Relaxed structures: amorphous As50Ga17Se33

A learned potential made each cell by melting and quenching, and DFT then relaxed it at 0 K.

A cell of the glass, with its volume free (As49Ga17Se32), relaxed in r2SCAN+rVV10:
98
Lattice="13.7353 0 0 0 13.7353 0 0 0 13.7353" pbc="T T T"
As 1.782 9.31 0.246
Se 7.942 5.959 0.313
As 12.325 13.443 0.297
Se 5.224 9.084 0.536
Se 9.474 9.441 0.541
As 3.508 6.179 0.938
As 1.838 11.733 1.014
Se 4.792 4.108 1.288
Ga 9.93 7.085 1.285
As 5.871 11.276 1.281
Se 0.346 0.826 1.532
Se 7.485 1.898 1.641
As 11.772 9.769 1.715
Ga 7.236 4.279 1.835
As 1.612 4.93 1.882
As 8.186 10.738 2.195
As 11.762 12.137 2.324
As 0.194 6.835 2.631
As 1.845 8.669 2.661
As 0.224 11.097 2.796
As 10.37 3.706 2.863
As 9.873 1.222 2.957
As 3.963 7.372 3.037
As 6.928 8.908 3.29
Se 10.534 6.885 3.558
As 12.699 3.475 3.874
Se 7.089 4.987 4.121
Se 1.934 2.116 4.154
As 12.126 1.123 4.25
Ga 8.331 7.231 4.384
As 3.041 5.813 4.733
As 7.176 12.27 4.7
Se 1.08 11.841 4.891
As 9.254 4.105 5.017
Se 4.155 10.466 4.997
Ga 0.561 0.408 5.068
As 0.587 6.311 5.054
As 8.894 1.675 5.232
Se 9.539 12.014 5.182
Se 5.557 1.745 5.359
As 6.513 10.019 5.446
As 0.174 8.807 5.578
Ga 3.283 1.853 6.061
As 12.145 3.96 6.282
As 5.562 13.305 6.283
As 11.101 1.626 6.422
As 11.566 8.869 6.512
Se 4.003 6.83 6.776
Se 8.431 7.032 6.752
Ga 3.453 9.218 6.882
Se 2.526 3.809 7.449
As 12.119 11.159 7.427
As 9.932 12.335 7.54
As 2.851 13.58 7.485
Ga 6.297 6.406 7.57
Se 0.446 0.503 7.666
Ga 0.221 2.976 7.706
As 1.184 9.367 7.755
Se 6.279 3.995 8.11
As 8.643 10.423 8.405
As 6.556 0.066 8.502
As 0.439 7.154 8.58
As 5.15 9.739 8.737
As 11.812 7.921 8.818
Se 9.48 2.293 8.966
Ga 4.166 3.256 9.145
As 4.274 0.779 9.328
As 6.611 7.916 9.447
As 6.706 11.558 9.515
As 12.174 10.227 9.747
Ga 7.973 3.87 9.889
Se 13.011 3.908 9.852
Se 8.974 5.907 10.435
Ga 11.241 2.205 10.562
As 9.85 10.415 10.567
Se 11.85 13.61 10.608
As 9.55 12.907 10.709
As 4.63 8.517 10.795
Se 1.029 7.224 10.921
Se 1.122 1.134 11.138
Se 3.651 4.568 11.133
Ga 1.093 4.874 11.288
Ga 3.2 0.046 11.472
Se 6.783 2.384 11.561
Se 3.561 11.497 11.872
As 6.437 9.487 12.212
Ga 9.81 5.217 12.523
As 5.887 11.911 12.498
Ga 4.811 3.167 12.766
Se 10.531 2.882 12.857
As 0.171 11.881 12.948
Se 8.994 12.999 13.093
Ga 8.473 1.595 13.19
As 13.059 9.604 13.326
Ga 1.422 1.83 13.392
Se 11.564 6.548 13.386
Se 0.481 4.115 13.549
Se 3.815 1.146 13.587

A cell of the glass, with its volume free (As51Ga17Se34), relaxed in r2SCAN+rVV10:
102
Lattice="13.7947 0 0 0 13.7947 0 0 0 13.7947" pbc="T T T"
As 1.765 7.969 0.069
As 13.198 7.05 0.483
Ga 9.161 8.007 0.526
As 9.973 11.469 0.542
Se 11.991 1.091 0.619
Se 10.246 5.891 0.62
Se 12.499 11.503 0.578
As 3.111 0.772 0.698
As 7.682 0.705 1.186
Se 4.787 2.425 1.269
As 4.211 12.454 1.62
As 8.662 2.961 1.713
As 2.971 9.011 1.969
Se 9.976 9.613 2.087
As 1.974 11.311 2.101
As 9.64 13.277 2.187
Se 1.368 0.72 2.332
Se 4.742 6.028 2.936
As 13.004 7.554 2.946
Ga 12.062 1.652 3.016
As 1.679 7.045 2.96
Se 13.629 3.53 3.078
Ga 4.631 3.663 3.297
As 6.736 10.617 3.349
As 9.814 2.271 3.746
Se 4.957 13.462 3.668
Se 8.5 7.034 3.896
As 8.287 12.425 4.064
Ga 2.829 0.667 4.229
As 12.468 5.198 4.236
Se 12.371 13.206 4.179
Ga 2.127 11.007 4.538
Ga 6.402 6.015 4.606
As 8.141 9.202 4.751
Se 2.871 3 4.877
As 10.166 4.369 4.897
Se 6.57 3.591 4.984
As 10.012 10.851 5.029
Se 3.842 9.488 5.239
Se 1.784 6.595 5.347
Se 13.762 10.074 5.33
As 5.58 11.09 5.536
Se 2.227 12.973 6.046
Ga 13.61 12.59 6.101
Ga 4.675 3.206 6.504
As 10.945 7.649 6.544
As 13.276 4.788 6.625
Se 8.596 0.821 6.67
Se 5.996 7.083 6.807
Ga 0.62 8.265 6.819
As 11.239 3.265 6.875
As 6.947 9.352 6.92
Ga 3.621 6.772 7.01
Se 5.053 1.004 7.417
As 9.264 11.192 7.376
As 10.576 13.357 7.419
As 9.088 6.315 7.549
As 12.765 6.813 7.948
Se 3.898 4.711 8.139
As 1.365 2.048 8.214
As 10.771 9.431 8.329
Se 2.59 8.547 8.402
Se 13.075 12.229 8.373
Ga 7.248 1.147 8.556
As 10.086 4.407 8.797
As 4.975 11.56 8.85
Ga 3.317 0.956 9.246
Ga 13.651 0.573 9.436
Se 7.636 3.488 9.357
As 9.057 7.946 9.44
As 10.004 0.251 9.747
Se 0.8 3.706 9.875
As 2.889 12.316 9.865
As 6.598 12.948 10.048
Se 11.653 1.884 10.066
As 5.662 9.59 10.151
As 1.775 7.28 10.383
As 7.796 10.826 10.694
As 10.859 7.103 10.953
Se 4.387 2.16 11.097
As 3.922 6.291 11.096
Se 10.668 12.157 11.078
Ga 2.8 4.052 11.174
Se 13.461 9.849 11.209
Se 0.668 0.08 11.676
Ga 7.005 2.737 11.73
As 1.96 9.339 11.809
As 7.251 6.346 11.908
Ga 12.882 12.216 12
As 9.558 5.378 12.189
As 3.615 12.187 12.206
Se 10.242 9.025 12.327
As 5.814 13.336 12.355
As 4.801 10.039 12.463
As 8.592 1.004 12.66
As 6.954 11.219 13.047
Se 6.258 4.531 13.125
Se 1.814 4.315 13.383
Ga 12.43 9.24 13.421
As 3.394 6.08 13.528
As 10.336 2.604 13.619
Se 6.879 7.849 13.739

A cell of the glass, with its volume free (As49Ga17Se32), relaxed in r2SCAN+rVV10:
98
Lattice="13.7174 0 0 0 13.7174 0 0 0 13.7174" pbc="T T T"
Se 2.691 5.182 0.007
Ga 1.78 7.508 0.146
Se 8.924 2.858 0.16
As 9.541 6.771 0.289
As 2.681 11.101 0.53
As 13.399 11.365 0.458
Se 13.065 7.632 0.821
Se 7.029 9.555 0.766
As 11.023 11.946 1.096
As 5.361 2.219 1.225
As 3.335 8.908 1.513
Se 7.885 13.232 1.534
As 0.45 13.495 1.488
As 3.553 0.681 1.744
As 11.791 0.464 1.886
As 4.479 12.075 1.881
Ga 2.432 4.439 2.284
As 6.477 5.23 2.488
As 0.065 10.199 2.661
As 6.886 1.219 2.853
Se 0.894 2.661 2.905
Ga 6.832 8.665 2.96
As 4.685 3.647 3.097
Ga 13.06 6.925 3.114
Se 11.547 4.997 3.314
Se 5.171 7.002 3.31
As 11.441 10.876 3.318
As 8.929 2.456 3.553
Se 1.594 6.204 3.732
As 0.905 12.232 3.737
Se 9.124 8.244 3.929
As 3.322 12.035 4.054
As 11.787 13.18 4.197
As 3.495 0.763 4.265
Ga 0.085 4.302 4.377
Se 6.522 10.624 4.387
As 7.937 4.541 4.453
As 9.382 12.907 4.625
Ga 9.915 6.074 4.803
As 5.816 0.584 5.038
Se 12.614 8.227 5.069
Se 3.103 8.748 5.604
As 8.895 1.315 5.789
Ga 8.312 9.745 5.772
Ga 4.523 10.561 5.865
As 11.088 2.432 6.068
As 4.953 2.851 6.057
As 0.077 12.247 6.258
Se 9.747 11.497 6.492
As 0.71 0.932 6.556
As 6.984 4.012 6.648
Se 0.186 4.351 6.718
As 3.589 5.302 6.829
As 5.884 6.222 6.823
Ga 13.034 6.568 6.759
Se 10.547 6.13 7.212
Ga 2.965 7.557 7.687
Se 5.193 11.844 7.698
As 12.311 1.23 7.827
Se 7.859 8.642 7.778
As 10.112 3.799 7.934
Se 1.568 11.638 8.059
Se 0.557 7.976 8.314
As 2.29 0.224 8.411
As 3.867 3.369 8.387
Ga 6.091 9.937 8.798
As 11.606 12.736 8.806
Ga 5.856 6.256 9.267
As 12.135 3.16 9.351
Se 4.391 8.269 9.554
Se 10.774 9.832 9.632
As 9.523 0.033 9.654
As 0.713 1.142 10.185
Se 1.501 4.685 10.227
As 7.135 2.788 10.327
As 5.071 4.193 10.396
Se 8.088 6.824 10.425
Ga 0.656 6.841 10.477
Ga 8.706 9.192 10.719
As 10.575 1.93 10.848
As 13.199 12.791 10.764
Se 11.931 6.734 10.925
Se 7.001 10.778 10.858
As 11.953 9.078 11.59
Se 6.254 1.056 11.719
As 8.796 4.073 11.835
Se 1.639 8.554 11.753
As 9.729 12.746 11.932
Se 1.882 1.484 12.249
As 11.787 0.368 12.321
Ga 1.068 3.815 12.397
Se 4.32 10.985 12.468
As 7.558 6.053 12.679
Se 9.881 8.989 13.022
Ga 8.216 0.68 13.078
Ga 11.737 5.865 13.219
As 5.021 8.819 13.322
Se 12.599 3.694 13.352

A cell of the glass, with its volume free (As51Ga17Se34), relaxed in r2SCAN+rVV10:
102
Lattice="13.9055 0 0 0 13.9055 0 0 0 13.9055" pbc="T T T"
As 6.427 10.427 0.149
Se 5.112 4.834 0.275
As 11.673 7.816 0.289
As 10.096 9.785 0.252
Se 1.694 13.902 0.541
As 6.619 7.999 0.574
As 10.228 13.841 0.648
Ga 3.45 6.452 0.849
As 1.407 3.272 0.915
As 7.182 1.748 1.003
As 1.115 5.728 1.12
As 9.86 6.241 1.059
As 12.355 1.063 1.156
Se 4.873 0.992 1.289
Ga 3.795 3.298 1.522
As 11.667 3.384 1.592
As 8.7 8.315 1.74
As 7.625 4.053 1.783
Se 6.851 11.36 2.322
Se 12.888 11.652 2.413
As 8.814 0.657 2.518
As 9.623 3.006 2.934
Se 4.017 7.836 2.898
Se 13.767 8.305 2.984
Se 2.678 11.11 3.158
Ga 12.865 13.865 3.271
Se 12.818 3.754 3.724
Ga 1.996 8.81 3.82
Se 4.079 3.783 3.931
Ga 5.024 11.21 3.883
Ga 6.588 3.88 3.998
Se 1.122 0.907 4.1
As 10.601 10.263 4.057
Se 7.169 6.23 4.205
As 13.07 10.209 4.33
Ga 4.819 6.127 4.458
As 10.795 4.703 4.612
Ga 2.464 12.927 4.763
Se 4.795 13.526 4.761
Se 9.422 8.611 5.339
Se 8.288 12.656 5.317
Se 11.7 0.06 5.436
Se 7.354 2.447 5.719
Se 5.742 9.772 5.705
As 10.423 11.854 5.969
Se 12.508 6.907 6.057
Se 1.74 8.832 6.254
Ga 0.145 0.584 6.368
As 0.941 6.447 6.396
As 10.625 3.597 6.799
Se 4.422 6.193 6.822
As 8.269 4.34 6.94
Ga 4.073 8.519 7.019
Ga 6.857 11.635 6.984
Se 1.607 12.458 7.011
As 5.508 13.759 7.226
Ga 9.817 8.905 7.686
Se 2.21 3.009 7.907
Ga 11.427 5.657 7.893
Se 12.098 9.603 8.034
As 13.747 2.34 8.078
As 3.518 12.91 8.542
As 9.388 0.411 8.693
Se 8.04 10.362 8.708
As 0.872 6.747 8.892
Se 9.545 6.834 8.881
Ga 7.989 3.454 9.238
As 7.147 1.015 9.328
Se 4.1 9.433 9.251
As 11.982 11.618 9.306
As 2.769 5.26 9.449
Ga 2.519 1.07 9.45
Se 13.126 5.175 9.549
Ga 9.545 12.071 9.631
Se 0.179 0.745 9.859
As 6.527 6.88 10.1
Se 10.253 3.585 10.232
As 10.794 1.302 10.54
As 4.129 7.413 10.507
Se 6.325 4.599 10.631
As 0.816 9.715 10.76
As 12.382 10.412 11.388
As 1.703 11.933 11.379
Se 3.611 1.936 11.561
As 6.872 13.844 11.58
As 11.049 7.208 11.813
As 9.574 9.206 11.794
As 2.348 5.117 11.902
As 4.111 11.805 11.883
Se 8.64 12.296 11.879
As 1.427 2.911 12.328
As 7.679 7.633 12.253
As 7.618 2.049 12.535
As 9.145 5.709 12.63
As 0.296 6.208 12.706
Se 12.589 12.447 12.714
As 10.009 1.839 12.905
As 3.507 8.203 12.896
As 1.097 8.562 12.963
Ga 3.691 0.004 13.125
As 0.813 11.813 13.679
As 3.966 10.403 13.893

A cell of the glass, with its volume free (As49Ga17Se32), relaxed in r2SCAN+rVV10:
98
Lattice="13.7284 0 0 0 13.7284 0 0 0 13.7284" pbc="T T T"
Se 8.206 6.984 0.264
As 5.003 12.273 0.292
Se 7.093 2.609 0.522
Ga 9.377 3.135 0.615
As 3.267 8.778 0.575
As 2.51 12.179 0.831
Se 10.925 1.182 0.994
As 2.053 6.697 1.087
Ga 10.403 6.727 1.112
As 6.425 10.459 1.277
As 4.276 5.657 1.413
As 13.493 9.282 1.702
As 12.571 11.603 1.717
Ga 12.304 3.07 1.759
Se 10.434 4.594 2.243
As 5.11 8.669 2.317
As 10.289 10.784 2.308
Se 3.606 3.7 2.626
As 11.314 8.511 2.62
As 3.048 13.517 2.813
As 5.497 0.198 3.223
Se 7.139 5.073 3.156
Se 0.293 2.625 3.308
As 6.727 11.811 3.358
As 13.169 5.988 3.499
As 1.762 6.867 3.579
As 1.189 9.252 3.686
As 10.748 2.035 4.288
Ga 5.192 4.379 4.299
Se 8.087 8.711 4.352
As 4.976 10.47 4.363
Se 10.464 11.374 4.584
As 2.929 11.833 4.562
Se 0.085 13.117 4.737
Se 8.43 1.748 4.815
As 11.759 7.531 4.824
Ga 7.19 6.59 4.963
Ga 11.471 13.546 4.956
As 13.697 4.161 5.106
As 13.278 9.331 5.562
As 4.507 13.468 5.591
Se 4.807 6.521 5.683
As 0.96 1.132 6.136
As 11.541 3.382 6.159
Se 5.44 2.965 6.318
Ga 8.494 9.793 6.45
As 7.755 12.143 6.471
Ga 7.896 3.159 6.648
Se 8.671 5.526 6.57
As 5.425 11.473 6.678
As 0.898 7.946 7.22
As 2.44 9.86 7.381
Se 11.408 13.489 7.421
As 12.758 1.746 7.64
Ga 4.635 4.947 7.591
Se 10.67 9.793 7.617
As 0.656 11.537 7.639
As 2.255 13.479 7.764
Se 2.303 4.518 7.907
Se 7.044 8.775 8.283
Ga 7.665 6.431 8.585
Ga 9.383 0.464 8.785
Se 8.707 2.695 8.844
Se 7.857 12.371 8.895
As 13.296 8.355 9.304
Ga 9.26 9.097 9.336
Se 5.911 5.239 9.575
As 3.469 10.141 9.617
As 1.699 1.29 9.676
As 13.454 10.829 9.806
Se 12.93 4.528 9.854
Se 9.699 6.701 9.929
Ga 1.537 5.003 10.135
As 3.995 2.508 10.249
As 3.592 7.773 10.262
As 4.72 13.027 10.554
Se 10.837 13.563 10.731
Se 1.235 7.436 10.923
As 1.702 10.755 11.244
As 2.315 13.183 11.188
Se 8.871 9.954 11.553
Se 5.274 11.144 11.935
Se 10.111 3.569 12.038
As 2.853 3.94 11.952
Ga 12.134 4.911 12.035
Ga 9.488 7.658 12.143
As 4.973 1.109 12.194
As 0.198 1.892 12.227
As 7.548 1.238 12.33
Ga 11.477 1.504 12.35
Ga 9.99 12.002 12.403
As 4.764 7.743 12.473
As 4.841 5.253 12.747
Se 11.843 7.187 12.891
Se 12.271 11.507 13.07
As 2.185 0.659 13.327
Se 0.006 3.885 13.636
Se 8.189 12.998 13.656

A cell of the glass, with its volume free (As51Ga17Se34), relaxed in r2SCAN+rVV10:
102
Lattice="13.9033 0 0 0 13.9033 0 0 0 13.9033" pbc="T T T"
Se 1.861 11.292 0.118
Se 2.641 1.229 0.588
Se 0.079 8.137 0.642
As 8.836 0.065 0.661
As 6.734 1.465 0.677
Se 4.327 8.038 0.679
As 10.269 2.113 0.998
As 8.153 3.451 1.117
As 2.811 6.043 1.122
Ga 12.193 9.764 1.081
Se 0.272 4.463 1.199
As 10.1 8.568 1.336
Se 5.433 12.056 1.315
Ga 3.201 12.956 1.303
As 4.673 4.498 1.499
As 10.644 6.222 1.764
Ga 1.117 9.977 1.979
Ga 13.095 6.398 2.202
Ga 3.674 2.435 2.342
As 7.243 6.653 2.566
Se 13.343 0.759 3.027
Se 5.896 1.457 3.069
Ga 0.031 3.152 3.152
Ga 8.638 9.515 3.191
Se 13.032 10.806 3.172
Ga 2.487 6.966 3.41
Se 8.865 11.864 3.406
Ga 5.309 13.008 3.481
Se 6.476 8.602 3.627
As 5.693 5.042 3.696
Se 2.646 9.384 3.694
Se 2.821 12.771 3.724
As 9.359 6.061 3.87
Se 2.258 2.864 4.338
Se 12.099 4.002 4.414
Se 0.213 6.849 4.402
Ga 1.348 0.597 4.562
As 9.257 1.208 4.595
Ga 11.704 1.659 4.685
Se 9.863 8.204 4.927
Ga 0.199 9.355 4.938
Se 4.13 6.208 5.001
As 8.154 11.616 5.686
Se 5.835 12.298 5.68
As 6.212 3.182 5.812
As 8.689 3.247 5.915
Se 0.935 11.286 6.517
As 9.087 13.71 6.597
Se 6.187 8.789 6.747
As 11.332 12.679 6.657
As 12.504 0.886 6.87
Se 12.366 8.842 6.86
As 0.852 13.79 6.879
Ga 8.499 8.253 7.084
As 5.931 4.983 7.558
Se 13.267 4.773 7.722
Se 2.027 7.682 7.719
Se 9.506 6.025 7.922
As 6.39 1.631 8.002
Ga 13.59 7.229 8.111
Ga 13.279 10.642 8.307
As 8.695 2.467 8.399
As 1.629 4.312 8.494
As 4.679 3.209 8.765
As 5.936 10.043 8.772
As 1.184 1.944 8.946
Se 9.414 9.541 8.875
As 7.328 12.139 8.977
Se 11.596 12.192 8.979
As 7.848 4.681 9.123
As 5.339 13.606 9.105
As 3.721 10.993 9.3
As 11.915 4.053 9.698
As 2.408 8.963 9.713
Ga 10.11 7.488 9.839
As 12.794 1.742 9.889
Se 12.6 7.419 10.36
As 0.341 10.104 10.511
As 1.604 5.417 10.7
Se 1.108 12.414 10.707
As 6.521 9.327 11.04
Se 5.032 3.796 11.065
As 5.235 7.194 11.056
As 2.146 1.534 11.23
As 7.634 1.672 11.33
As 13.142 5.202 11.506
As 7.415 12.176 11.487
As 5.703 0.016 11.573
As 4.463 10.585 11.724
Se 9.223 6.827 11.999
As 3.255 8.274 12.035
As 9.413 0.184 12.11
As 13.878 2.31 12.057
As 2.84 3.735 12.059
As 10.403 2.679 12.457
As 8.191 3.777 12.548
Ga 13.872 12.429 12.844
As 9.304 9.045 12.925
Se 11.831 11.226 13.17
As 6.178 6.953 13.417
Se 12.982 0.659 13.478
Se 7.046 9.199 13.805
